Relaxed structures from a DFT study of a regular O atom near the interface of amorphous Al2O3 on amorphous InGa3Zn2O8

They can include metastable forms and reference structures, such as a clean host or a free molecule. Learned potentials proposed many of the starting structures, and made any amorphous part.

A reaction's end (Al52Ga30HIn10O158Zn20, charge +1), relaxed in r2SCAN:
271
Lattice="11 0 0 0 11 0 0 0 25.3497" pbc="T T T"
Ga 8.353 3.907 0.235
O 7.862 9.379 0.224
O 0.276 9.903 0.289
In 2.507 3.903 0.439
Zn 7.553 0.327 0.72
Zn 3.597 0.676 0.687
O 5.597 7.193 0.721
Ga 9.579 9.09 0.93
Ga 5.535 5.235 0.962
Ga 3.433 7.34 1.005
O 5.79 3.195 1.212
O 3.678 5.467 1.166
O 8.937 5.467 1.157
In 10.973 6.19 1.25
O 1.509 7.723 1.198
O 8.967 2.825 1.62
O 2.985 2.29 1.678
Zn 10.913 2.869 1.699
O 3.287 10.101 1.732
O 0.355 0.989 1.765
Zn 1.438 9.695 1.904
O 8.974 10.553 2.142
O 6.263 0.351 2.19
O 0.775 4.464 2.326
O 9.857 7.796 2.33
Ga 6.03 2.096 2.622
O 6.003 5.512 2.8
Zn 8.29 6.41 2.763
O 3.922 7.82 2.784
O 7.246 8.002 3.106
Ga 10.283 0.377 3.155
Zn 8.672 3.691 3.274
Ga 5.612 7.287 3.335
Ga 2.812 2.011 3.458
Ga 3.847 9.865 3.453
In 7.279 10.014 3.478
O 0.369 9.829 3.599
O 4.637 2.548 3.862
Zn 4.759 4.581 3.894
O 0.939 6.719 3.88
O 7.265 2.461 3.953
Ga 10.698 8.071 3.964
O 2.86 0.345 4.136
Ga 1.255 4.816 4.076
O 10.006 1.855 4.276
O 8.722 5.252 4.307
Zn 2.785 7.139 4.322
O 5.41 9.777 4.41
O 1.741 2.948 4.58
O 3.099 5.212 4.679
O 8.648 10.685 4.94
O 2.94 8.913 5.046
Zn 1.588 10.343 5.117
Ga 8.315 1.532 5.208
O 5.151 7.226 5.167
Ga 5.495 2.465 5.55
O 5.902 4.275 5.619
O 10.043 8.011 5.651
Zn 10.722 2.901 5.839
O 0.521 4.702 5.83
Ga 4.606 8.855 5.976
O 6.658 1.166 6.125
In 7.816 5 6.208
Zn 4.807 5.857 6.407
O 8.768 2.875 6.497
In 2.449 3.872 6.517
Zn 10.749 6.33 6.591
O 4.048 2.436 6.723
In 9.127 9.584 6.7
O 0.559 10.306 6.696
O 4.533 10.448 7.005
O 7.095 9.173 7.223
O 0.967 2.447 7.429
Ga 6.314 10.819 7.369
O 9.189 5.756 7.496
O 1.335 7.054 7.48
Zn 1.562 0.591 7.714
O 6.318 6.014 7.653
O 3.646 5.091 7.751
O 4.216 8.047 7.796
Ga 0.859 8.75 7.763
O 8.854 0.267 8.091
Ga 4.449 1.917 8.43
In 8.039 2.228 8.464
O 10.125 8.872 8.491
O 6.129 1.164 8.7
Zn 2.887 6.706 8.696
Ga 3.866 9.781 8.685
In 6.185 7.829 8.77
O 3.145 0.748 8.895
Ga 5.451 4.833 8.934
O 2.032 9.533 8.899
O 7.131 3.998 9.091
Ga 0.373 2.725 9.183
Zn 8.774 5.137 9.251
O 9.662 3.232 9.534
O 4.512 3.289 9.649
O 5.48 9.696 9.657
O 0.233 0.891 9.754
O 1.604 3.95 9.818
Ga 9.587 10.932 9.789
Ga 9.517 7.913 9.924
O 4.875 6.295 9.972
O 7.786 7.345 9.985
Zn 1.888 0.032 10.341
O 10.053 6.234 10.405
Zn 6.305 0.244 10.541
O 8.21 1.008 10.588
O 2.123 6.919 10.619
Ga 3.083 3.334 10.784
O 9.799 9.482 11.004
In 0.751 5.396 11.178
O 2.99 9.816 11.314
O 2.459 1.748 11.505
In 9.19 2.603 11.634
Zn 7.838 6.339 11.716
Ga 4.442 6.373 11.761
Ga 2.198 8.297 11.873
O 5.316 1.055 12.04
O 3.564 4.651 12.018
O 0.015 3.544 12.091
O 8.181 4.461 12.097
O 6.082 6.921 12.424
Zn 3.654 0.195 12.492
O 10.285 1.086 12.845
Ga 1.069 1.562 12.772
Ga 9.864 9.117 12.853
O 3.491 7.477 12.969
O 8.506 7.848 12.988
O 0.641 8.349 12.986
O 0.749 5.665 13.291
Ga 6.237 1.758 13.403
O 1.964 0.073 13.503
Ga 6.748 8.281 13.525
O 8.024 2.187 13.645
O 5.916 3.662 13.71
Zn 3.816 4.08 13.769
Al 7.99 4.121 13.792
O 6.589 10.09 13.789
Al 0.237 4.088 13.854
O 1.477 2.814 14.02
Al 0.743 7.093 14.268
O 9.722 10.022 14.455
Ga 9.489 0.932 14.603
O 9.61 4.074 14.58
H 5.972 3.696 14.699
O 7.503 5.578 14.765
Al 3.755 7.524 14.795
O 4.2 5.704 14.983
O 5.539 1.374 15.133
O 5.783 7.635 15.078
O 3.417 9.32 15.098
Al 2.05 10.491 15.14
O 2.115 6.86 15.3
O 10.365 7.296 15.314
Al 6.508 10.845 15.356
O 3.316 3.446 15.567
Al 5.873 5.843 15.591
Al 8.809 6.499 15.687
O 10.605 1.94 15.849
Al 1.528 2.521 15.824
O 0.869 4.318 15.838
O 8.101 0.396 15.919
Al 2.541 5.187 15.893
Al 9.99 8.999 15.968
O 0.723 9.676 16.037
O 2.369 0.97 16.053
O 8.291 8.201 16.088
Al 4.769 2.645 16.22
O 5.882 4.074 16.332
Al 9.882 3.593 16.38
O 5.782 9.799 16.534
Al 6.626 8.206 16.753
Al 4.112 9.357 16.752
O 8.173 2.888 16.931
O 9.049 5.203 16.899
O 4.125 7.643 17.03
O 6.702 6.338 17.159
Al 7.383 4.443 17.32
Al 8.048 1.234 17.493
O 2.663 5.316 17.631
O 4.381 1.953 17.725
O 2.962 10.201 17.658
O 1.635 2.592 17.773
Al 1.212 9.633 17.773
Al 2.754 1.022 17.954
O 10.271 9.133 18.088
O 10.409 3.486 18.187
Al 2.951 6.993 18.175
O 1.483 7.966 18.235
O 6.62 0.621 18.331
Al 1.297 4.349 18.387
O 9.461 0.838 18.478
Al 0.016 1.826 18.547
O 6.929 8.518 18.473
O 0.995 0.236 18.575
O 0.212 5.737 18.584
Al 7.335 6.818 18.945
Al 9.553 5.065 18.959
Al 10.841 7.441 18.96
O 7.594 4.781 19.052
O 9.082 6.869 19.075
Al 5.225 1.546 19.26
Al 9.553 10.265 19.343
Al 6.466 10.051 19.402
O 4.804 9.35 19.642
O 3.472 0.926 19.706
O 3.547 6.802 19.801
O 1.975 4.255 20.096
O 6.043 6.428 20.094
O 6.063 2.903 20.151
O 8.061 10.09 20.218
O 0.569 1.917 20.251
Al 1.088 0.166 20.482
Al 6.223 4.69 20.545
O 5.812 0.451 20.635
Al 5 7.831 20.645
O 2.178 9.735 20.584
O 9.872 4.707 20.678
O 0.273 7.498 20.68
Al 3.859 10.444 20.7
O 10.538 10.341 20.768
Al 3.032 5.503 20.854
Al 1.393 3.037 21.274
O 4.457 4.594 21.398
Al 6.672 1.801 21.511
Al 1.81 8.158 21.545
Al 0.128 5.835 21.554
O 6.355 8.599 21.58
O 3.684 8.23 21.887
Al 7.707 9.586 21.892
O 8.349 2.353 21.98
O 7.272 4.883 22.036
O 1.887 6.264 21.95
Al 8.958 4.218 22.155
O 1.105 0.416 22.274
O 2.771 2.457 22.274
O 0.49 3.993 22.409
O 4.004 10.935 22.494
Al 10.717 10.191 22.597
Al 4.217 3.395 22.683
O 9.191 9.068 22.72
O 7.196 0.121 22.845
O 9.853 6.039 22.774
O 5.708 2.458 22.857
O 0.905 8.841 23.042
Al 2.573 0.828 23.06
Al 6.649 5.776 23.448
O 5.075 6.4 23.405
Al 8.544 1.383 23.48
Al 4.286 7.921 23.492
Al 5.465 10.816 23.537
Al 9.319 7.483 23.557
O 10.039 0.487 23.882
O 9.318 3.762 23.952
O 7.648 7.122 24.046
Al 0.083 3.974 24.089
O 5.465 9.15 24.139
O 4.104 3.497 24.441
O 2.957 8.024 24.643
O 2.154 0.555 24.711
Al 5.759 2.604 24.782
O 6.687 4.588 24.829
Al 1.128 8.396 24.79
O 5.173 0.871 24.915
O 7.583 1.923 24.879
O 0.966 5.178 25.005
O 10.338 7.709 24.994
O 0.56 2.604 25.096
Al 6.649 8.204 25.076
Al 0.447 0.758 25.246

A reaction's end (Al52Ga30HIn10O158Zn20, charge +1), relaxed in r2SCAN:
271
Lattice="11 0 0 0 11 0 0 0 25.3497" pbc="T T T"
Ga 8.361 3.906 0.233
O 7.866 9.381 0.224
O 0.281 9.905 0.286
In 2.51 3.903 0.441
Zn 7.562 0.332 0.722
Zn 3.602 0.678 0.689
O 5.599 7.193 0.717
Ga 9.583 9.091 0.929
Ga 5.539 5.234 0.963
Ga 3.439 7.341 1.002
O 5.79 3.195 1.212
O 3.681 5.468 1.165
O 8.944 5.466 1.157
O 1.515 7.725 1.197
In 10.98 6.191 1.254
O 8.973 2.824 1.618
O 2.988 2.29 1.679
Zn 10.918 2.869 1.698
O 3.29 10.1 1.729
O 0.359 0.99 1.765
Zn 1.441 9.696 1.903
O 8.977 10.554 2.142
O 6.266 0.351 2.187
O 0.784 4.461 2.325
O 9.859 7.796 2.327
Ga 6.031 2.095 2.623
O 6.005 5.51 2.8
Zn 8.294 6.409 2.762
O 3.926 7.818 2.782
O 7.248 8 3.1
Ga 10.287 0.378 3.155
Zn 8.676 3.689 3.272
Ga 5.615 7.285 3.336
Ga 3.848 9.862 3.45
Ga 2.813 2.008 3.458
In 7.28 10.013 3.476
O 0.369 9.828 3.597
O 4.637 2.544 3.865
O 7.27 2.46 3.946
Zn 4.759 4.579 3.893
O 0.935 6.714 3.871
Ga 10.697 8.07 3.963
O 2.86 0.342 4.135
Ga 1.256 4.811 4.077
O 10.007 1.852 4.279
O 8.719 5.25 4.306
Zn 2.782 7.134 4.313
O 5.411 9.77 4.407
O 1.744 2.943 4.583
O 3.098 5.21 4.678
O 8.642 10.683 4.944
O 2.937 8.908 5.037
Zn 1.588 10.34 5.117
Ga 8.31 1.53 5.205
O 5.153 7.22 5.164
Ga 5.482 2.462 5.559
O 5.896 4.269 5.617
O 10.038 8.008 5.647
Zn 10.713 2.899 5.847
O 0.517 4.697 5.828
Ga 4.601 8.846 5.971
O 6.651 1.166 6.121
In 7.809 4.995 6.206
Zn 4.798 5.852 6.405
O 8.761 2.869 6.499
In 2.441 3.864 6.522
Zn 10.743 6.325 6.588
O 4.043 2.432 6.738
In 9.123 9.582 6.702
O 0.551 10.3 6.69
O 4.522 10.441 6.996
O 7.088 9.174 7.221
O 0.959 2.447 7.435
Ga 6.299 10.817 7.357
O 9.184 5.746 7.493
O 1.339 7.043 7.465
O 6.313 6.005 7.648
Zn 1.548 0.588 7.713
O 3.644 5.081 7.751
O 4.209 8.039 7.783
Ga 0.853 8.737 7.751
O 8.854 0.26 8.104
Ga 4.439 1.915 8.45
In 8.03 2.22 8.466
O 10.12 8.841 8.471
O 6.119 1.151 8.7
Zn 2.881 6.698 8.695
Ga 3.854 9.772 8.674
In 6.178 7.819 8.762
O 3.137 0.736 8.892
Ga 5.44 4.826 8.932
O 2.021 9.525 8.886
O 7.12 3.991 9.091
Ga 0.37 2.728 9.194
Zn 8.771 5.123 9.246
O 9.652 3.223 9.533
O 4.506 3.286 9.669
O 5.461 9.674 9.655
O 0.228 0.892 9.755
O 1.604 3.952 9.822
Ga 9.578 10.944 9.807
Ga 9.504 7.904 9.91
O 4.856 6.298 9.954
O 7.773 7.34 9.985
Zn 1.875 0.026 10.332
O 10.039 6.226 10.403
Zn 6.313 0.198 10.525
O 8.19 1.008 10.599
O 2.105 6.916 10.619
Ga 3.077 3.351 10.812
O 9.79 9.474 10.989
In 0.739 5.396 11.187
O 2.965 9.804 11.301
O 2.469 1.746 11.509
In 9.187 2.609 11.649
Zn 7.853 6.307 11.709
Ga 4.433 6.372 11.746
Ga 2.183 8.288 11.877
O 5.31 0.975 12.048
O 3.539 4.673 12.038
O 0.014 3.54 12.069
O 8.189 4.443 12.126
O 6.083 6.876 12.419
Zn 3.632 0.167 12.483
O 10.3 1.063 12.807
Ga 1.076 1.558 12.762
Ga 9.854 9.108 12.836
O 3.504 7.494 12.956
O 8.51 7.828 12.975
O 0.629 8.343 12.991
Ga 6.261 1.886 13.233
O 0.671 5.663 13.302
O 1.964 0.065 13.506
Ga 6.75 8.223 13.522
O 8.045 2.1 13.644
O 5.995 3.64 13.67
Al 0.168 4.074 13.839
Zn 4.12 4.149 13.759
Al 7.85 4.116 13.821
O 6.598 10.041 13.768
O 1.383 2.791 14.039
Al 0.708 7.088 14.277
O 9.72 10.021 14.434
Ga 9.519 0.932 14.573
O 9.542 4.023 14.577
O 7.494 5.611 14.793
Al 3.76 7.53 14.779
O 4.21 5.724 14.998
O 5.781 7.638 15.088
O 3.416 9.323 15.099
Al 2.046 10.493 15.145
O 5.828 1.514 15.292
O 2.111 6.861 15.269
O 10.347 7.301 15.348
Al 6.631 10.743 15.332
H 6.663 1.988 15.533
O 3.294 3.468 15.515
Al 5.879 5.835 15.626
Al 8.777 6.519 15.733
Al 1.5 2.518 15.816
Al 2.519 5.181 15.844
O 10.586 1.917 15.875
O 0.834 4.316 15.855
O 8.156 0.358 15.955
O 2.377 0.98 16.044
Al 9.982 9.018 15.961
O 0.712 9.69 16.041
O 8.279 8.251 16.086
Al 4.728 2.84 16.3
Al 9.869 3.587 16.363
O 5.834 4.181 16.509
O 5.784 9.82 16.52
Al 4.115 9.364 16.749
Al 6.615 8.216 16.771
O 8.094 2.858 16.89
O 9.041 5.184 16.909
O 4.15 7.655 17.042
O 6.76 6.391 17.175
Al 7.385 4.448 17.363
Al 8.062 1.214 17.528
O 2.669 5.316 17.592
O 2.96 10.207 17.649
O 4.373 1.975 17.719
O 1.627 2.597 17.767
Al 1.209 9.634 17.777
Al 2.752 1.027 17.945
O 10.283 9.136 18.106
O 10.367 3.468 18.18
Al 2.963 6.987 18.159
O 1.493 7.961 18.219
O 6.619 0.622 18.345
Al 1.312 4.356 18.363
O 9.465 0.837 18.51
O 6.941 8.55 18.486
O 1 0.242 18.575
Al 0.015 1.83 18.55
O 0.218 5.727 18.577
Al 9.562 5.058 18.964
Al 7.351 6.848 18.954
Al 10.855 7.436 18.953
O 7.613 4.78 19.082
O 9.098 6.871 19.07
Al 5.224 1.552 19.258
Al 6.468 10.061 19.433
Al 9.56 10.257 19.36
O 4.802 9.359 19.641
O 3.479 0.93 19.695
O 3.555 6.799 19.787
O 6.064 2.909 20.148
O 1.988 4.258 20.079
O 6.055 6.439 20.092
O 8.069 10.108 20.239
O 0.576 1.923 20.252
Al 1.093 0.171 20.485
Al 6.234 4.699 20.544
O 5.809 0.461 20.644
Al 5.002 7.837 20.637
O 2.182 9.74 20.582
O 9.887 4.707 20.682
O 0.285 7.495 20.673
Al 3.86 10.452 20.699
Al 3.04 5.506 20.846
O 10.549 10.339 20.779
Al 1.405 3.046 21.266
O 4.465 4.601 21.395
Al 6.674 1.812 21.51
Al 1.816 8.161 21.543
Al 0.139 5.836 21.557
O 6.359 8.615 21.567
O 1.898 6.266 21.946
O 3.689 8.229 21.882
Al 7.713 9.592 21.905
O 8.351 2.356 21.979
O 7.279 4.889 22.037
Al 8.963 4.222 22.154
O 1.112 0.421 22.277
O 2.782 2.461 22.267
O 0.511 4 22.409
O 4.006 10.936 22.495
Al 10.726 10.195 22.603
Al 4.223 3.404 22.683
O 9.197 9.069 22.727
O 9.861 6.042 22.774
O 7.2 0.123 22.855
O 5.713 2.467 22.858
O 0.911 8.841 23.042
Al 2.579 0.837 23.061
O 5.082 6.402 23.402
Al 8.548 1.387 23.48
Al 6.655 5.777 23.451
Al 4.29 7.921 23.488
Al 5.468 10.818 23.537
Al 9.325 7.483 23.56
O 10.043 0.491 23.883
O 9.327 3.763 23.948
O 7.653 7.125 24.045
Al 0.092 3.978 24.087
O 5.471 9.15 24.134
O 4.107 3.501 24.44
O 2.962 8.024 24.641
O 2.159 0.56 24.711
Al 5.762 2.607 24.782
O 6.693 4.589 24.831
Al 1.133 8.396 24.789
O 5.175 0.875 24.913
O 7.588 1.927 24.88
O 0.97 5.181 25.007
O 10.344 7.71 24.996
O 0.567 2.607 25.095
Al 6.653 8.206 25.076
Al 0.453 0.76 25.246

A reaction's end (Al52Ga30HIn10O158Zn20, charge +1), relaxed in r2SCAN:
271
Lattice="11 0 0 0 11 0 0 0 25.3497" pbc="T T T"
Ga 8.359 3.91 0.234
O 7.865 9.386 0.226
O 0.28 9.912 0.289
In 2.516 3.906 0.432
Zn 7.549 0.335 0.718
Zn 3.602 0.68 0.677
O 5.607 7.199 0.735
Ga 9.581 9.098 0.932
Ga 5.54 5.24 0.965
Ga 3.432 7.344 1.008
O 5.787 3.198 1.211
O 3.682 5.472 1.163
O 8.938 5.47 1.163
In 10.973 6.195 1.249
O 1.509 7.729 1.202
O 8.972 2.829 1.62
O 2.987 2.294 1.676
Zn 10.918 2.879 1.692
O 3.287 10.113 1.734
O 0.359 0.998 1.761
Zn 1.439 9.699 1.904
O 8.971 10.558 2.147
O 6.26 0.356 2.189
O 0.772 4.472 2.334
O 9.855 7.801 2.331
Ga 6.024 2.101 2.625
O 5.998 5.511 2.807
Zn 8.29 6.415 2.766
O 3.919 7.826 2.786
Ga 10.285 0.388 3.146
O 7.245 8.003 3.122
Zn 8.671 3.692 3.274
Ga 5.608 7.288 3.335
Ga 2.806 2.014 3.455
Ga 3.845 9.872 3.455
In 7.274 10.018 3.48
O 0.362 9.834 3.595
O 4.631 2.547 3.872
Zn 4.752 4.582 3.9
O 0.931 6.723 3.896
O 7.263 2.461 3.953
Ga 10.691 8.077 3.968
O 2.853 0.351 4.139
Ga 1.249 4.818 4.086
O 10 1.85 4.283
O 8.714 5.252 4.31
Zn 2.781 7.142 4.325
O 5.404 9.789 4.418
O 1.739 2.947 4.587
O 3.092 5.214 4.687
O 2.934 8.919 5.046
O 8.623 10.687 4.96
Zn 1.576 10.343 5.109
Ga 8.303 1.534 5.211
O 5.14 7.232 5.167
Ga 5.472 2.465 5.569
O 5.887 4.273 5.627
O 10.041 8.023 5.659
Zn 10.715 2.891 5.847
O 0.514 4.694 5.842
Ga 4.598 8.861 5.98
O 6.65 1.184 6.152
In 7.803 4.999 6.208
Zn 4.793 5.864 6.409
O 8.763 2.874 6.502
In 2.436 3.867 6.531
Zn 10.741 6.33 6.589
In 9.109 9.586 6.713
O 0.554 10.321 6.693
O 4.035 2.43 6.754
O 4.518 10.453 7.017
O 7.077 9.178 7.231
O 0.954 2.426 7.444
Ga 6.298 10.825 7.384
O 9.177 5.76 7.493
O 1.33 7.059 7.469
Zn 1.619 0.59 7.672
O 6.307 6.016 7.653
Ga 0.848 8.754 7.747
O 3.637 5.09 7.756
O 4.207 8.047 7.797
O 8.837 0.26 8.122
Ga 4.445 1.922 8.469
In 8.019 2.223 8.462
O 10.121 8.868 8.495
O 6.118 1.155 8.73
Zn 2.869 6.706 8.699
Ga 3.86 9.774 8.697
In 6.177 7.827 8.774
O 3.138 0.751 8.917
Ga 5.429 4.835 8.931
O 2.021 9.547 8.874
O 7.108 3.994 9.087
Ga 0.347 2.699 9.198
Zn 8.766 5.121 9.239
O 9.635 3.222 9.535
O 4.492 3.301 9.68
O 5.465 9.684 9.676
O 0.183 0.901 9.85
O 1.574 3.936 9.82
Ga 9.557 10.923 9.823
Ga 9.522 7.898 9.924
O 4.849 6.302 9.96
O 7.785 7.35 9.983
Zn 1.846 0.015 10.328
O 10.034 6.21 10.415
Zn 6.29 0.22 10.586
O 8.19 0.997 10.633
O 2.067 6.917 10.605
Ga 3.052 3.334 10.807
O 9.796 9.463 11.025
In 0.738 5.368 11.193
O 2.935 9.793 11.306
O 2.418 1.745 11.513
In 9.154 2.598 11.649
Zn 7.866 6.313 11.695
Ga 4.444 6.359 11.753
Ga 2.18 8.264 11.88
O 5.202 1.043 12
O 3.45 4.696 12.018
O 0.01 3.451 12.087
O 8.205 4.448 12.12
O 6.095 6.864 12.408
Zn 3.566 0.171 12.485
Ga 1.01 1.593 12.753
Ga 9.86 9.054 12.867
O 10.209 1.095 13.002
O 3.504 7.471 12.961
O 8.518 7.795 12.997
O 0.627 8.295 12.993
Ga 5.889 2.037 13.307
O 0.604 5.614 13.297
O 1.873 0.063 13.499
Ga 6.746 8.223 13.508
O 7.766 2.23 13.55
O 5.866 3.834 13.607
O 6.603 10.028 13.686
Zn 3.964 4.232 13.774
Al 7.778 4.171 13.797
Al 0.131 4.029 13.872
O 1.373 2.775 14.069
Al 0.704 7.038 14.271
H 7.944 1.788 14.407
O 9.805 9.885 14.532
O 9.495 3.894 14.591
Ga 9.856 0.711 14.802
O 7.522 5.64 14.782
Al 3.763 7.534 14.802
O 4.202 5.746 15.047
O 5.499 1.412 15.053
O 5.8 7.632 15.078
O 3.442 9.341 15.068
Al 2.078 10.501 15.133
Al 6.495 10.88 15.188
O 2.107 6.851 15.258
O 10.389 7.227 15.394
O 3.304 3.481 15.538
Al 5.892 5.813 15.616
O 8.103 0.549 15.733
Al 1.587 2.543 15.842
Al 8.785 6.511 15.754
O 0.82 4.315 15.856
Al 2.526 5.191 15.884
O 2.41 0.977 16.038
O 10.69 1.868 16.031
O 8.334 8.228 16.117
Al 10.072 8.904 16.073
O 0.776 9.684 16.069
Al 4.821 2.735 16.162
Al 9.886 3.589 16.4
O 5.889 4.137 16.442
O 5.836 9.852 16.441
Al 6.653 8.244 16.719
Al 4.168 9.401 16.711
O 9.057 5.188 16.921
O 8.184 2.888 16.964
O 4.135 7.69 17.013
O 6.759 6.39 17.159
Al 8.056 1.223 17.438
Al 7.392 4.437 17.364
O 2.657 5.34 17.62
O 4.437 1.981 17.662
O 3.034 10.229 17.655
O 1.689 2.611 17.77
Al 1.301 9.649 17.791
Al 2.818 1.058 17.924
O 10.292 9.115 18.071
O 10.435 3.49 18.199
Al 2.985 7.008 18.166
O 1.516 7.978 18.245
O 6.648 0.617 18.294
O 9.472 0.791 18.409
Al 1.302 4.358 18.386
O 6.933 8.567 18.446
Al 0.04 1.812 18.479
O 1.031 0.241 18.56
O 0.221 5.75 18.587
Al 7.348 6.864 18.928
Al 9.564 5.082 18.965
Al 10.867 7.449 18.965
O 7.617 4.807 19.079
O 9.098 6.897 19.071
Al 5.263 1.583 19.214
Al 9.558 10.25 19.325
Al 6.483 10.082 19.391
O 3.524 0.967 19.667
O 4.831 9.372 19.659
O 3.57 6.814 19.795
O 6.083 2.936 20.129
O 1.983 4.269 20.093
O 6.066 6.465 20.088
O 0.573 1.924 20.213
O 8.073 10.085 20.217
Al 1.088 0.181 20.465
Al 6.247 4.724 20.536
O 5.848 0.487 20.606
O 2.203 9.767 20.573
O 9.886 4.729 20.682
O 0.292 7.518 20.682
Al 5.013 7.853 20.655
O 10.549 10.34 20.747
Al 3.882 10.492 20.675
Al 3.044 5.516 20.847
Al 1.389 3.04 21.253
O 4.474 4.615 21.393
Al 6.681 1.839 21.491
Al 1.83 8.177 21.544
Al 0.143 5.848 21.555
O 6.359 8.606 21.614
O 1.899 6.273 21.947
O 3.688 8.231 21.893
Al 7.715 9.593 21.894
O 8.358 2.366 21.979
O 7.284 4.901 22.038
Al 8.972 4.235 22.157
O 1.106 0.436 22.257
O 2.777 2.466 22.253
O 0.496 3.991 22.405
O 4.02 10.956 22.474
Al 10.726 10.201 22.585
Al 4.223 3.406 22.669
O 9.204 9.075 22.715
O 7.205 0.122 22.849
O 5.717 2.474 22.846
O 9.87 6.053 22.777
Al 2.579 0.84 23.043
O 0.92 8.861 23.04
O 5.082 6.408 23.426
Al 8.543 1.382 23.473
Al 6.657 5.784 23.453
Al 4.289 7.927 23.497
Al 5.474 10.82 23.53
Al 9.325 7.493 23.557
O 10.045 0.494 23.873
O 9.325 3.781 23.954
Al 0.091 3.981 24.085
O 7.656 7.13 24.052
O 5.46 9.16 24.152
O 4.106 3.5 24.429
O 2.958 8.029 24.648
O 2.16 0.56 24.695
Al 5.763 2.614 24.774
O 6.691 4.592 24.832
Al 1.131 8.406 24.789
O 5.178 0.88 24.905
O 7.589 1.931 24.875
O 0.971 5.182 25.008
O 10.344 7.719 24.995
O 0.567 2.61 25.093
Al 6.65 8.211 25.078
Al 0.453 0.764 25.238
